Relaxed point defects in LaAgBi2 (P4/nmm)

Each is one defect in a periodic cell, named by the atoms that it adds and removes. Nearby atoms may have rearranged, and its site needn't be the most stable one. Unless it was free, the lattice is the bulk crystal's, which may come from another functional.

One Bi vacancy (Ag12Bi23La12), relaxed in r2SCAN+rVV10:
47
Lattice="-4.5426 9.0853 0 0 -4.5426 -10.8854 -13.6279 -9.0853 -21.7707" pbc="T T T"
Bi -14.771 -10.21 -30.773
La -17.093 -3.41 -29.922
Bi -12.375 -10.299 -27.218
Bi -14.663 -8.066 -27.208
La -10.218 -10.153 -24.537
La -14.758 -5.746 -24.522
Bi -12.529 -3.4 -23.692
Bi -12.49 -7.954 -23.628
Ag -10.204 -7.954 -21.767
Ag -12.469 -5.646 -21.761
Ag -14.773 -3.375 -21.766
Ag -10.233 -3.439 -21.776
Ag -16.999 -1.184 -21.765
Ag -12.531 -1.14 -21.773
Bi -10.22 -1.148 -19.904
Bi -10.224 -5.707 -19.829
Bi -14.762 -1.106 -19.821
La -12.495 -3.404 -19.01
La -7.949 -3.406 -18.992
La -12.433 1.14 -19.031
Bi -8.042 -5.707 -16.342
Bi -5.676 -3.407 -16.316
Bi -10.323 -3.287 -16.334
Bi -7.956 -1.108 -16.335
Bi -12.616 -1.047 -16.329
Bi -10.277 1.176 -16.316
La -5.688 -5.677 -13.654
La -10.231 -1.124 -13.658
La -5.673 -1.137 -13.658
Bi -7.946 -3.386 -12.778
Bi -3.412 -3.418 -12.784
Bi -7.953 1.131 -12.776
Ag -5.676 -3.403 -10.886
Ag -1.155 -3.403 -10.882
Ag -7.975 -1.126 -10.867
Ag -3.404 -1.115 -10.907
Ag -5.651 1.13 -10.91
Ag -7.944 3.406 -10.894
Bi -5.665 -1.124 -9.006
Bi -5.678 3.393 -9.011
La -3.403 1.136 -8.094
La -7.95 5.677 -8.122
Bi -3.401 -1.164 -5.44
Bi -3.304 3.454 -5.449
Bi -5.624 5.635 -5.431
La -1.127 -1.15 -2.765
Bi -3.364 5.677 -1.95
